Relaxed structures from a DFT study of a Si vacancy near the interface of SiO2 on Si0.75Ge0.25(110) strained to Si

They can include metastable forms and reference structures, such as a clean host or a free molecule. Learned potentials proposed many of the starting structures, and made any amorphous part.

A periodic cell (Ge24H6O73Si127, charge +2), relaxed in HSE06:
230
Lattice="10.8886 0 0 0 11.5491 0 -0.1192 0.8476 31.2664" pbc="T T T"
Si 7.978 2.151 0.546
Si 1.57 4.105 0.5
Si 1.547 0.318 0.611
Si 7.983 6.07 0.616
Si 2.976 6.004 0.721
Si 1.547 7.869 0.689
Si 2.776 9.869 0.738
Si 6.684 0.203 0.832
Si 2.952 2.212 0.778
Si 6.713 8.018 0.843
Si 8.087 9.903 0.785
Si 6.75 4.11 0.893
Si 9.83 2.202 2.07
Si 0.095 4.193 2.44
Si 0.047 0.235 2.529
Si 9.489 6.029 2.463
Ge 0.048 7.934 2.574
Si 9.54 9.892 2.6
Si 4.016 9.887 2.74
Si 5.38 0.266 2.758
Si 4.085 2.192 2.811
Si 4.158 5.938 2.775
Ge 5.416 7.958 2.811
Ge 5.626 3.995 2.968
Si 1.298 4.174 4.502
Si 8.241 5.981 4.529
Si 1.229 0.305 4.569
Ge 2.624 2.214 4.648
Si 2.709 6.039 4.602
Si 1.324 7.943 4.612
Ge 8.241 9.826 4.614
Si 6.8 7.873 4.702
Ge 2.638 9.922 4.662
Si 6.598 11.526 4.696
Si 7.095 3.939 4.894
Ge 9.12 2.362 6.28
Si 10.658 0.389 6.407
Ge 10.796 4.168 6.457
Si 4.088 6.037 6.51
Si 9.505 6.159 6.49
Ge 4.053 2.244 6.611
Si 5.499 4.141 6.607
Si 0 8.026 6.556
Si 5.425 7.97 6.602
Si 4.049 9.886 6.588
Si 9.506 9.926 6.606
Si 5.404 0.274 6.656
Ge 1.218 0.346 8.401
Ge 8.107 6.082 8.436
Si 6.781 0.283 8.537
Si 2.654 2.239 8.534
Si 8.066 2.234 8.465
Si 1.277 4.108 8.466
Ge 2.689 6.044 8.461
Si 1.329 8.017 8.484
Si 6.728 8.023 8.549
Si 2.658 9.932 8.495
Si 8.123 9.91 8.512
Si 6.73 4.138 8.569
Si 10.814 0.296 10.429
Si 9.462 2.213 10.377
Si 10.845 4.105 10.409
Si 4.024 6.111 10.438
Ge 9.521 6.088 10.412
Si 0 8.04 10.439
Si 9.492 9.918 10.418
Ge 5.365 0.29 10.469
Si 3.967 2.222 10.472
Ge 5.358 4.154 10.509
Si 5.37 8.018 10.471
Si 3.975 9.906 10.461
Si 8.097 2.215 12.308
Si 1.312 11.826 12.35
Si 2.642 2.204 12.4
Si 1.292 4.121 12.35
Si 6.752 4.115 12.434
Ge 2.639 6.089 12.366
Ge 8.096 6.081 12.387
Si 1.278 8.048 12.416
Si 6.696 8.02 12.427
Si 2.675 9.925 12.422
Ge 8.13 9.914 12.387
Si 6.749 11.856 12.411
Ge 9.496 2.238 14.236
Si 4.031 2.188 14.3
Si 5.396 4.087 14.344
Si -0.021 4.174 14.291
Ge 4.077 6.086 14.336
Si 9.502 6.087 14.304
Ge -0.015 11.797 14.341
Si 5.392 11.843 14.33
Si -0.055 8 14.359
Si 5.398 8.056 14.395
Si 4.005 9.941 14.387
Si 9.456 9.881 14.375
Si 1.435 4.115 16.145
Ge 8.053 6.071 16.192
Si 2.754 2.182 16.255
Ge 8.182 2.208 16.262
Si 6.721 4.104 16.266
Si 2.702 6.051 16.267
Si 8.054 9.924 16.258
Si 6.736 11.843 16.254
Si 1.331 11.864 16.325
Ge 1.28 7.989 16.367
Si 6.669 8.036 16.385
Si 2.685 9.94 16.369
Si 9.499 5.95 18.048
Si 0.176 4.21 18.072
Si 4.094 2.19 18.203
Si 9.658 2.34 18.172
Si 5.424 4.114 18.233
Si 4.02 5.998 18.203
Si 9.392 9.985 18.166
Si 5.434 11.809 18.212
Si 10.637 7.986 18.253
Si -0.05 11.823 18.257
Si 5.267 7.958 18.364
Si 3.984 9.986 18.368
O 8.569 5.508 19.334
H 3.163 2.18 19.368
O 8.606 2.762 19.363
O 1.038 4.353 19.48
O 8.506 10.13 19.546
O 6.415 11.742 19.527
O 6.367 4.107 19.586
O 3.093 5.989 19.554
O 0.847 11.595 19.613
O 3.107 10.282 19.736
O 6.083 7.7 19.785
Si 7.946 4.133 19.925
Si 1.907 5.345 20.431
Si 0.272 7.933 20.533
Si 7.411 10.88 20.46
Si 1.763 10.66 20.571
O 1.009 6.56 20.999
O 1.067 9.267 20.987
H 9.84 7.967 21.184
Si 6.111 8.206 21.317
O 6.643 9.731 21.295
O 8.272 4.136 21.477
O 8.077 11.909 21.506
O 2.506 4.522 21.669
O 1.968 11.469 21.94
O 4.636 8.228 21.997
O 6.997 7.232 22.279
O 3.105 2.109 22.566
O 4.961 3.986 22.572
Si 3.367 3.693 22.728
Si 8.732 4.61 22.928
Si 7.713 0.845 23.004
O 6.624 2.025 23.009
O 9.192 6.169 22.995
Si 2.1 0.987 23.143
O 9.974 3.727 23.431
Si 8.114 7.287 23.468
O 0.725 1.696 23.618
Si 6.098 3.426 23.593
Si 4.467 8.348 23.602
O 8.434 8.878 23.639
O 9.052 1.283 23.765
O 7.379 4.393 23.81
O 7.04 11.178 23.792
O 3.226 9.287 23.981
Si 10.23 2.3 24.151
O 4.148 6.877 24.217
O 5.841 8.934 24.24
O 2.951 4.05 24.263
Si 7.25 9.72 24.397
O 2.704 11.79 24.452
H 0.441 9.209 24.658
O 0.822 10.057 24.881
O 5.363 3.281 25.04
O 7.86 6.87 25.038
Si 2.419 10.28 24.968
Si 3.917 3.803 25.544
Si 3.633 6.698 25.74
O 10.161 2.554 25.763
O 2.029 6.954 25.832
O 7.621 9.912 25.959
O 10.319 7.183 26.139
O 9.111 4.909 26.322
O 4.019 5.233 26.305
Si 8.844 6.5 26.266
O 3.291 2.686 26.52
O 2.925 10.054 26.501
H 6.722 12.241 26.547
O 4.379 7.835 26.601
Si 9.498 3.462 26.916
Si 0.843 7.046 26.914
Si 6.818 10.858 27.008
O 5.362 10.244 27.239
Si 4.101 9.272 27.281
O 8.146 2.831 27.571
O 8.165 7.036 27.633
O 1.411 1.288 27.802
Si 2.677 2.276 27.932
O 0.913 5.77 27.883
O 1.084 8.3 27.896
O 10.492 3.6 28.197
O 7.554 10.806 28.453
O 9.924 11.985 28.579
O 2.192 3.616 28.713
Si 0.822 4.466 28.791
O 9.771 9.379 28.791
O 3.756 1.485 28.855
Si 7.46 3.367 28.925
O 7.366 4.961 28.948
O 3.869 8.885 28.852
Si 7.452 6.558 28.981
Si 0.597 12.095 28.968
O 5.947 2.839 29.051
O 5.961 7.173 29.102
Si 0.455 9.154 29.085
Si 8.998 10.762 29.105
O 1.182 10.6 29.185
Si 4.789 8.001 29.841
Si 4.829 2.068 29.898
O 8.318 2.894 30.236
O 8.342 6.965 30.297
O 0.722 1.315 30.403
O 0.604 4.87 30.357
O 0.63 8.461 30.541
O 3.839 6.974 30.672
O 8.897 10.882 30.716
O 5.556 0.928 30.791
O 4.038 3.044 30.924
O 5.507 9.009 30.887
H 3.607 10.779 30.873
H 5.55 4.977 31.144

A periodic cell (Ge24H6O73Si127, charge +1, net moment 1 μB), relaxed in HSE06:
230
Lattice="10.8886 0 0 0 11.5491 0 -0.1192 0.8476 31.2664" pbc="T T T"
Si 1.572 4.136 0.524
Si 1.571 0.34 0.63
Si 8.02 2.201 0.572
Si 7.993 6.113 0.62
Si 2.945 6.056 0.693
Si 1.572 7.952 0.723
Si 2.958 2.238 0.784
Si 6.75 4.153 0.847
Si 2.86 9.943 0.786
Si 8.096 9.971 0.819
Si 6.708 0.288 0.894
Si 6.737 8.07 0.85
Si 9.65 2.243 2.256
Si 0.076 4.173 2.407
Si 9.527 6.054 2.442
Si 0.055 0.313 2.491
Ge 0.046 7.984 2.584
Si 9.566 9.96 2.627
Si 4.088 2.185 2.816
Ge 5.486 4.085 2.833
Si 4.082 6.052 2.752
Ge 5.42 8.019 2.812
Si 4.131 10.025 2.791
Si 5.569 0.39 2.928
Si 1.225 0.287 4.545
Si 1.258 4.147 4.468
Si 8.249 6.081 4.486
Ge 2.615 2.205 4.647
Si 2.666 6.025 4.607
Si 1.331 7.959 4.61
Ge 8.232 9.943 4.629
Si 6.815 7.989 4.695
Ge 2.67 9.931 4.655
Si 6.786 4.283 4.761
Si 7.014 0.48 4.862
Ge 9.049 2.016 6.265
Ge 10.677 4.013 6.369
Si 10.746 0.253 6.454
Si 4.052 6.057 6.508
Si 9.483 6.073 6.471
Si 0 7.941 6.549
Si 5.466 0.265 6.622
Ge 4.045 2.193 6.611
Si 5.431 4.132 6.633
Si 5.42 7.972 6.588
Si 9.518 9.841 6.607
Si 4.077 9.912 6.583
Ge 1.254 0.279 8.439
Si 1.206 4.029 8.405
Ge 2.636 5.982 8.444
Ge 8.095 6.048 8.423
Si 8.048 2.148 8.464
Si 2.645 2.203 8.531
Si 6.744 4.09 8.546
Si 1.319 7.982 8.48
Si 6.719 7.991 8.541
Si 2.686 9.879 8.489
Si 8.119 9.877 8.51
Si 6.736 11.78 8.569
Si 9.448 2.164 10.372
Si 10.829 4.057 10.389
Si 4.001 6.049 10.416
Ge 9.513 6.046 10.398
Si -0.009 8.002 10.433
Si 9.479 9.876 10.419
Si 10.809 11.799 10.435
Si 3.955 2.184 10.47
Ge 5.361 4.107 10.486
Si 5.356 7.96 10.462
Si 3.965 9.845 10.471
Ge 5.338 11.787 10.491
Si 8.087 2.174 12.303
Si 1.275 4.08 12.337
Si 2.632 2.169 12.398
Si 6.743 4.076 12.423
Ge 2.628 6.046 12.356
Ge 8.09 6.04 12.376
Si 1.265 8.002 12.414
Si 6.683 7.971 12.42
Si 2.661 9.879 12.424
Ge 8.114 9.873 12.383
Si 1.304 11.786 12.353
Si 6.734 11.816 12.42
Ge 9.484 2.202 14.233
Si 4.02 2.155 14.299
Si -0.031 4.139 14.284
Si 5.388 4.054 14.336
Ge 4.064 6.049 14.33
Si 9.491 6.05 14.298
Ge -0.026 11.761 14.338
Si 5.381 11.81 14.335
Si 5.388 8.019 14.391
Si 10.82 7.963 14.356
Si 9.442 9.844 14.371
Si 3.995 9.905 14.387
Si 1.423 4.087 16.143
Ge 8.044 6.041 16.187
Si 2.742 2.155 16.252
Ge 8.173 2.18 16.26
Si 6.71 4.074 16.262
Si 2.694 6.021 16.265
Si 8.043 9.895 16.257
Si 1.322 11.835 16.322
Si 6.725 11.814 16.257
Ge 1.269 7.958 16.363
Si 6.658 8.005 16.382
Si 2.675 9.909 16.368
Si 9.49 5.928 18.044
Si 0.168 4.189 18.073
Si 4.082 2.166 18.2
Si 9.648 2.318 18.169
Si 5.415 4.089 18.229
Si 4.013 5.973 18.201
Si 9.381 9.965 18.162
Si 5.423 11.786 18.211
Si 10.627 7.966 18.25
Si -0.059 11.802 18.25
Si 5.259 7.935 18.364
Si 3.974 9.963 18.367
O 8.556 5.487 19.329
H 3.154 2.158 19.368
O 8.601 2.74 19.366
O 1.029 4.334 19.484
O 8.501 10.122 19.546
O 6.4 11.726 19.531
O 6.359 4.081 19.584
O 3.088 5.965 19.555
O 0.835 11.577 19.61
O 3.099 10.266 19.738
O 6.077 7.685 19.788
Si 7.937 4.112 19.921
Si 1.897 5.33 20.432
Si 0.264 7.921 20.528
Si 7.404 10.87 20.459
Si 1.754 10.648 20.569
O 1.001 6.547 20.995
O 1.059 9.254 20.987
H 9.833 7.955 21.182
Si 6.109 8.194 21.318
O 6.642 9.719 21.296
O 8.266 4.124 21.474
O 8.067 11.906 21.503
O 2.494 4.518 21.68
O 1.957 11.466 21.933
O 4.636 8.219 22
O 6.997 7.223 22.282
O 3.095 2.107 22.564
O 4.953 3.982 22.573
Si 3.36 3.689 22.737
Si 8.73 4.607 22.921
Si 7.707 0.844 23.002
O 6.62 2.026 23.011
O 9.193 6.165 22.983
Si 2.088 0.983 23.138
O 9.969 3.723 23.427
Si 8.121 7.284 23.465
O 0.715 1.694 23.614
Si 6.095 3.43 23.594
Si 4.469 8.348 23.605
O 8.436 8.877 23.627
O 9.045 1.282 23.764
O 7.376 4.398 23.803
O 7.033 11.174 23.784
O 3.236 9.298 23.977
Si 10.223 2.3 24.155
O 4.141 6.882 24.224
O 5.849 8.926 24.237
O 2.952 4.041 24.275
Si 7.255 9.717 24.392
O 2.696 11.791 24.446
H 0.429 9.197 24.791
O 0.825 10.065 24.86
O 5.37 3.293 25.043
O 7.88 6.873 25.036
Si 2.42 10.283 24.967
Si 3.924 3.81 25.558
O 10.153 2.559 25.763
Si 3.638 6.715 25.755
O 2.038 6.982 25.859
O 7.638 9.917 25.949
O 10.333 7.207 26.144
O 9.137 4.923 26.324
O 4.021 5.245 26.308
Si 8.86 6.512 26.274
O 3.323 2.692 26.542
O 2.928 10.055 26.495
H 6.76 12.259 26.511
O 4.399 7.854 26.599
Si 9.509 3.473 26.928
Si 0.848 7.065 26.941
Si 6.84 10.881 26.991
O 5.373 10.28 27.196
Si 4.122 9.297 27.275
O 8.157 2.852 27.585
O 8.176 7.055 27.631
O 1.427 1.326 27.812
O 0.909 5.781 27.891
O 1.08 8.313 27.928
Si 2.701 2.299 27.961
O 10.516 3.606 28.196
O 7.566 10.839 28.437
O 9.935 12.022 28.587
O 2.215 3.651 28.714
Si 0.833 4.479 28.809
O 3.9 8.931 28.845
O 9.777 9.423 28.803
O 3.772 1.514 28.894
Si 7.477 3.389 28.947
O 7.352 4.984 28.918
Si 7.453 6.579 28.98
Si 0.609 12.131 28.979
O 5.977 2.827 29.082
O 5.966 7.205 29.088
Si 0.461 9.201 29.102
O 1.204 10.636 29.149
Si 9.001 10.806 29.119
Si 4.812 8.046 29.845
Si 4.839 2.104 29.949
O 8.355 2.96 30.249
O 8.344 6.985 30.291
O 0.738 1.328 30.416
O 0.615 4.883 30.366
O 0.635 8.562 30.577
O 3.844 7.037 30.669
O 8.877 10.929 30.722
O 5.524 0.981 30.892
O 4.043 3.126 30.921
O 5.552 9.051 30.871
H 3.662 10.772 30.897
H 5.602 5.056 31.049

A periodic cell (Ge24H6O73Si127), relaxed in HSE06:
230
Lattice="10.8886 0 0 0 11.5491 0 -0.1192 0.8476 31.2664" pbc="T T T"
Si 1.572 4.078 0.549
Si 1.562 0.284 0.639
Si 7.994 2.131 0.581
Si 2.985 5.969 0.75
Si 7.985 6.052 0.658
Si 1.561 7.846 0.722
Si 2.789 9.844 0.742
Si 2.961 2.186 0.797
Si 8.089 9.91 0.83
Si 6.668 0.206 0.855
Si 6.757 4.084 0.92
Si 6.729 8.01 0.876
Si 9.635 2.187 2.256
Si 0.064 4.128 2.44
Si 0.043 0.27 2.486
Si 9.511 6.003 2.488
Ge 0.036 7.929 2.584
Si 9.562 9.907 2.63
Si 4.013 9.878 2.741
Si 5.391 0.215 2.795
Si 4.111 2.153 2.819
Si 4.184 5.902 2.799
Ge 5.405 7.943 2.829
Ge 5.663 3.947 3.014
Si 1.204 0.312 4.54
Si 1.283 4.165 4.493
Si 8.233 5.979 4.54
Ge 2.624 2.21 4.644
Si 2.703 6.026 4.603
Si 1.33 7.941 4.613
Ge 8.192 9.857 4.602
Si 6.781 0.228 4.651
Si 6.827 7.887 4.697
Ge 2.626 9.93 4.659
Si 7.163 3.903 4.945
Ge 9.072 2.428 6.259
Si 10.623 0.433 6.37
Ge 10.8 4.182 6.465
Si 4.095 6.042 6.505
Si 9.517 6.177 6.487
Si -0.006 8.055 6.549
Si 5.443 0.266 6.571
Ge 4.073 2.227 6.6
Si 5.503 4.145 6.601
Si 5.418 7.985 6.58
Si 4.056 9.917 6.577
Si 9.496 9.953 6.571
Ge 1.197 0.371 8.367
Ge 8.101 6.098 8.424
Si 6.768 0.306 8.495
Si 2.656 2.252 8.512
Si 8.07 2.253 8.456
Si 1.283 4.128 8.457
Ge 2.689 6.067 8.451
Si 1.326 8.038 8.476
Si 6.726 8.044 8.529
Si 8.122 9.938 8.488
Si 2.649 9.957 8.466
Si 6.724 4.15 8.57
Ge 5.368 0.306 10.439
Si 10.812 0.316 10.408
Si 9.452 2.229 10.37
Si 10.845 4.119 10.399
Si 4.022 6.131 10.428
Ge 9.517 6.101 10.398
Si -0.007 8.057 10.424
Si 3.966 9.927 10.438
Si 9.486 9.936 10.4
Si 3.961 2.234 10.456
Ge 5.351 4.172 10.5
Si 5.367 8.041 10.454
Si 8.094 2.231 12.299
Si 1.287 4.135 12.341
Si 1.307 11.84 12.332
Si 2.641 2.218 12.387
Si 6.743 4.128 12.426
Ge 2.632 6.108 12.353
Ge 8.09 6.094 12.373
Si 6.691 8.037 12.413
Si 1.27 8.064 12.404
Si 2.672 9.94 12.405
Ge 8.127 9.932 12.37
Si 6.742 11.871 12.393
Ge 9.489 2.249 14.228
Si 4.024 2.199 14.291
Si 5.39 4.1 14.336
Si -0.025 4.187 14.283
Ge 4.069 6.099 14.326
Si 9.495 6.099 14.293
Si 10.826 8.015 14.347
Ge -0.018 11.81 14.325
Si 5.39 11.856 14.316
Si 5.394 8.069 14.385
Si 9.448 9.894 14.363
Si 4 9.954 14.374
Si 1.429 4.126 16.14
Si 2.749 2.192 16.246
Ge 8.049 6.081 16.186
Si 6.729 11.853 16.247
Ge 8.178 2.218 16.254
Si 6.716 4.114 16.257
Si 2.699 6.062 16.262
Si 8.05 9.935 16.251
Si 1.325 11.874 16.315
Ge 1.274 7.999 16.355
Si 6.662 8.046 16.379
Si 2.681 9.95 16.359
Si 9.492 5.955 18.044
Si 0.171 4.216 18.065
Si 4.09 2.198 18.194
Si 9.65 2.346 18.163
Si 5.423 4.122 18.221
Si 4.015 6.002 18.196
Si 10.632 7.992 18.244
Si 9.385 9.993 18.158
Si -0.054 11.831 18.246
Si 5.429 11.815 18.205
Si 5.262 7.963 18.36
Si 3.978 9.993 18.359
O 8.573 5.512 19.342
H 3.168 2.193 19.367
O 8.609 2.766 19.369
O 1.029 4.357 19.48
O 8.503 10.137 19.545
O 6.402 11.742 19.532
O 6.365 4.113 19.579
O 3.099 5.98 19.559
O 0.838 11.603 19.609
O 3.104 10.292 19.734
O 6.073 7.7 19.79
Si 7.942 4.137 19.921
Si 1.903 5.346 20.427
Si 0.268 7.936 20.52
Si 7.403 10.88 20.457
Si 1.755 10.666 20.561
O 1.011 6.566 20.993
O 1.062 9.271 20.976
H 9.842 7.965 21.185
Si 6.108 8.202 21.322
O 6.641 9.728 21.297
O 8.252 4.136 21.479
O 8.065 11.907 21.51
O 2.492 4.521 21.673
O 1.954 11.47 21.936
O 4.637 8.224 22.009
O 6.996 7.229 22.286
O 3.085 2.107 22.573
O 4.945 3.975 22.573
Si 3.35 3.69 22.733
Si 8.716 4.601 22.931
Si 7.7 0.836 23.01
O 6.611 2.016 23.016
O 9.183 6.157 22.999
Si 2.081 0.979 23.146
O 9.954 3.711 23.432
Si 8.113 7.28 23.479
O 0.706 1.687 23.622
Si 6.081 3.417 23.598
Si 4.467 8.34 23.615
O 8.433 8.871 23.64
O 9.036 1.272 23.776
O 7.361 4.386 23.812
O 7.026 11.165 23.791
O 3.236 9.29 23.993
Si 10.214 2.291 24.166
O 4.135 6.869 24.222
O 5.847 8.915 24.249
O 2.938 4.047 24.267
Si 7.251 9.71 24.405
O 2.688 11.78 24.451
H 0.416 9.195 24.902
O 0.823 10.06 24.87
O 5.344 3.268 25.04
O 7.869 6.865 25.049
Si 2.419 10.273 24.985
Si 3.898 3.789 25.555
O 10.149 2.549 25.771
Si 3.625 6.69 25.751
O 2.022 6.942 25.848
O 7.637 9.906 25.959
O 10.321 7.178 26.153
O 9.117 4.9 26.326
O 4.013 5.222 26.306
Si 8.844 6.491 26.29
O 3.27 2.669 26.516
O 2.929 10.039 26.511
O 4.38 7.829 26.596
H 6.754 12.229 26.564
Si 9.494 3.454 26.941
Si 0.841 7.029 26.944
Si 6.837 10.844 27.023
O 5.371 10.238 27.208
Si 4.113 9.262 27.295
O 8.144 2.821 27.583
O 8.165 7.024 27.652
O 1.407 1.27 27.811
Si 2.673 2.258 27.945
O 0.906 5.751 27.899
O 1.085 8.292 27.905
O 10.496 3.591 28.208
O 7.567 10.769 28.46
O 9.929 11.96 28.596
O 2.195 3.607 28.704
O 3.766 1.471 28.845
Si 0.824 4.45 28.826
O 9.781 9.359 28.817
O 7.373 4.944 28.937
O 3.897 8.878 28.858
O 5.936 2.83 29.037
Si 7.455 3.347 28.951
Si 7.449 6.539 29.009
Si 0.602 12.08 28.995
O 5.953 7.148 29.094
Si 0.466 9.136 29.117
Si 9.005 10.741 29.141
O 1.192 10.582 29.185
Si 4.83 2.056 29.908
Si 4.805 7.988 29.867
O 8.309 2.869 30.247
O 8.33 6.948 30.319
O 0.741 1.302 30.413
O 0.618 4.852 30.379
O 0.655 8.43 30.555
O 3.839 6.978 30.685
O 8.888 10.864 30.739
O 5.562 0.914 30.784
O 4.028 3.037 30.911
O 5.554 8.993 30.881
H 3.636 10.699 30.889
H 5.54 4.995 31.19

A periodic cell (Ge24H6O73Si127, charge -1, net moment 1 μB), relaxed in HSE06:
230
Lattice="10.8886 0 0 0 11.5491 0 -0.1192 0.8476 31.2664" pbc="T T T"
Si 8.075 2.13 0.618
Si 1.556 4.07 0.578
Si 1.537 0.303 0.668
Si 7.984 6.045 0.678
Si 1.568 7.85 0.74
Si 2.958 2.188 0.805
Si 2.976 5.96 0.759
Si 2.776 9.863 0.762
Si 8.086 9.919 0.85
Si 6.693 0.238 0.861
Si 6.781 4.057 0.918
Si 6.735 8.011 0.887
Si 0.002 4.042 2.427
Si 10.863 0.368 2.47
Si 9.391 2.2 2.546
Si 9.533 5.984 2.488
Ge 0.025 7.934 2.584
Si 9.583 9.937 2.631
Si 4.02 9.891 2.748
Si 5.408 0.223 2.799
Si 4.113 2.152 2.824
Si 4.185 5.894 2.803
Ge 5.395 7.942 2.83
Ge 5.673 3.941 3.006
Si 1.18 0.32 4.503
Si 1.261 4.163 4.461
Si 8.235 5.967 4.527
Si 6.815 0.272 4.646
Ge 2.61 2.212 4.639
Si 2.691 6.018 4.597
Si 1.332 7.944 4.605
Ge 8.186 9.866 4.588
Si 6.832 7.885 4.689
Ge 2.612 9.944 4.653
Si 7.191 3.87 4.924
Ge 9.044 2.43 6.245
Si 10.611 0.442 6.347
Ge 10.794 4.172 6.448
Si 4.094 6.035 6.493
Si 9.517 6.173 6.475
Si -0.011 8.056 6.538
Si 5.446 0.266 6.552
Ge 4.074 2.228 6.586
Si 5.513 4.143 6.575
Si 5.411 7.985 6.566
Si 4.052 9.923 6.567
Si 9.492 9.956 6.558
Ge 1.188 0.375 8.346
Si 1.276 4.127 8.441
Ge 2.685 6.066 8.438
Ge 8.095 6.097 8.41
Si 6.764 0.311 8.485
Si 2.654 2.252 8.498
Si 8.072 2.255 8.457
Si 1.321 8.038 8.465
Si 6.721 8.046 8.516
Si 8.117 9.94 8.476
Si 2.642 9.96 8.454
Si 6.719 4.148 8.556
Ge 5.364 0.305 10.428
Si 10.809 0.317 10.395
Si 3.956 2.234 10.445
Si 9.446 2.229 10.37
Si 10.842 4.118 10.388
Si 4.017 6.132 10.417
Ge 9.512 6.1 10.384
Si 5.363 8.042 10.443
Si -0.012 8.057 10.414
Si 3.96 9.928 10.427
Si 9.482 9.936 10.388
Ge 5.346 4.173 10.487
Si 8.091 2.23 12.297
Si 1.282 4.135 12.332
Ge 2.629 6.108 12.344
Si 1.303 11.84 12.321
Si 2.638 2.218 12.378
Si 6.738 4.128 12.415
Ge 8.088 6.093 12.361
Si 6.688 8.036 12.404
Si 1.265 8.064 12.394
Si 2.669 9.94 12.397
Ge 8.124 9.932 12.36
Si 6.737 11.87 12.384
Ge 9.486 2.248 14.226
Si 4.021 2.198 14.283
Si 5.387 4.099 14.326
Si -0.027 4.187 14.276
Ge 4.065 6.098 14.318
Si 9.491 6.098 14.285
Si 10.822 8.014 14.339
Ge -0.02 11.808 14.317
Si 5.388 11.855 14.309
Si 5.392 8.067 14.378
Si 9.444 9.893 14.354
Si 3.997 9.952 14.367
Si 1.427 4.126 16.135
Si 2.747 2.192 16.239
Si 6.714 4.113 16.249
Ge 8.048 6.081 16.181
Si 8.048 9.933 16.246
Si 6.727 11.851 16.241
Ge 8.177 2.217 16.252
Si 2.699 6.061 16.257
Ge 1.272 7.998 16.347
Si 1.323 11.873 16.308
Si 6.659 8.046 16.375
Si 2.681 9.948 16.354
Si 9.49 5.954 18.037
Si 0.17 4.215 18.059
Si 4.09 2.197 18.186
Si 9.648 2.346 18.159
Si 5.424 4.121 18.212
Si 4.015 6 18.191
Si 10.63 7.992 18.237
Si 9.384 9.993 18.153
Si -0.054 11.831 18.238
Si 5.428 11.813 18.199
Si 5.262 7.962 18.359
Si 3.976 9.992 18.356
O 8.575 5.512 19.341
H 3.171 2.194 19.363
O 8.616 2.766 19.375
O 1.026 4.356 19.478
O 8.504 10.139 19.543
O 6.399 11.741 19.53
O 6.367 4.11 19.572
O 3.102 5.974 19.558
O 0.836 11.604 19.605
O 3.104 10.295 19.734
O 6.07 7.696 19.793
Si 7.943 4.137 19.918
Si 1.902 5.344 20.423
Si 0.267 7.936 20.512
Si 7.401 10.879 20.453
Si 1.752 10.667 20.557
O 1.012 6.567 20.987
O 1.061 9.271 20.969
H 9.844 7.964 21.184
Si 6.109 8.201 21.324
O 6.642 9.726 21.293
O 8.242 4.141 21.478
O 8.062 11.907 21.508
O 2.487 4.521 21.673
O 1.947 11.471 21.934
O 4.638 8.225 22.013
O 6.998 7.229 22.289
O 3.077 2.106 22.57
O 4.941 3.971 22.569
Si 3.345 3.689 22.734
Si 8.71 4.601 22.931
Si 7.697 0.834 23.009
O 6.611 2.017 23.013
O 9.181 6.156 22.998
Si 2.075 0.978 23.146
O 9.945 3.705 23.426
Si 8.115 7.281 23.485
O 0.7 1.686 23.622
Si 6.076 3.417 23.598
Si 4.467 8.34 23.62
O 8.433 8.873 23.638
O 9.034 1.266 23.775
O 7.354 4.389 23.811
O 7.019 11.162 23.784
O 3.241 9.296 23.993
Si 10.207 2.29 24.171
O 4.128 6.869 24.223
O 2.935 4.045 24.267
O 5.851 8.91 24.251
Si 7.252 9.711 24.407
O 2.686 11.78 24.448
O 0.827 10.062 24.868
O 5.339 3.266 25.036
H 0.409 9.209 24.978
Si 2.423 10.274 24.991
O 7.877 6.868 25.054
Si 3.894 3.786 25.559
O 10.141 2.551 25.77
Si 3.621 6.691 25.755
O 2.019 6.943 25.855
O 7.646 9.914 25.954
O 10.323 7.182 26.164
O 9.121 4.901 26.326
O 4.012 5.221 26.302
Si 8.846 6.492 26.305
O 3.268 2.664 26.514
O 2.937 10.039 26.512
O 4.381 7.831 26.591
H 6.758 12.23 26.567
Si 9.494 3.455 26.951
Si 0.842 7.03 26.96
Si 6.846 10.845 27.028
O 5.38 10.234 27.197
Si 4.121 9.261 27.303
O 8.148 2.823 27.592
O 8.161 7.027 27.659
O 1.416 1.268 27.818
O 0.908 5.752 27.908
O 1.091 8.298 27.91
Si 2.682 2.257 27.956
O 10.51 3.59 28.203
O 7.578 10.767 28.459
O 9.937 11.957 28.603
O 2.205 3.614 28.697
O 3.788 1.479 28.841
Si 0.831 4.449 28.839
O 9.79 9.361 28.82
O 7.395 4.944 28.937
O 3.907 8.876 28.86
O 5.949 2.838 29.05
Si 7.473 3.345 28.978
Si 7.449 6.538 29.025
Si 0.609 12.084 29.009
O 5.947 7.137 29.092
Si 0.474 9.14 29.131
O 1.201 10.585 29.185
Si 9.012 10.741 29.155
Si 4.843 2.063 29.923
Si 4.808 7.982 29.88
O 8.342 2.868 30.253
O 8.324 6.959 30.329
O 0.75 1.311 30.416
O 0.624 4.848 30.385
O 0.667 8.434 30.562
O 3.831 6.98 30.689
O 8.884 10.855 30.747
O 5.575 0.921 30.792
O 4.022 3.039 30.91
O 5.566 8.989 30.881
H 3.621 10.718 30.905
H 5.56 5.002 31.191
